Relaxed surfaces of PtGeTe (Pca21)

Miller indices refer to the conventional cell with roughly a = 6.2 Å, b = 6.2 Å, c = 6.2 Å. A slab's termination, or an adsorbate's site, needn't be the most stable one. Unless it was free, the lattice is the bulk crystal's, which may come from another functional.

A (010) slab (8 Ge, 8 Pt and 8 Te atoms), relaxed in r2SCAN+rVV10:
24
Lattice="6.2542 0 0 0 6.2674 0 0 0 25.1583" pbc="T T F"
Te 2.235 3.889 7.057
Te 5.362 5.512 7.057
Pt 3.042 0.036 8.08
Pt 6.169 3.097 8.08
Ge 0.717 0.784 8.596
Ge 3.844 2.349 8.596
Ge 0.901 3.951 10.167
Ge 4.028 5.45 10.167
Pt 3.155 3.213 10.855
Pt 0.028 6.188 10.855
Te 2.458 0.744 11.683
Te 5.585 2.39 11.683
Te 2.458 3.878 13.475
Te 5.585 5.524 13.475
Pt 3.155 0.079 14.303
Pt 0.028 3.055 14.303
Ge 0.901 0.817 14.991
Ge 4.028 2.317 14.991
Ge 0.717 3.918 16.562
Ge 3.844 5.483 16.562
Pt 3.042 3.17 17.078
Pt 6.169 6.231 17.078
Te 2.235 0.755 18.101
Te 5.362 2.378 18.101
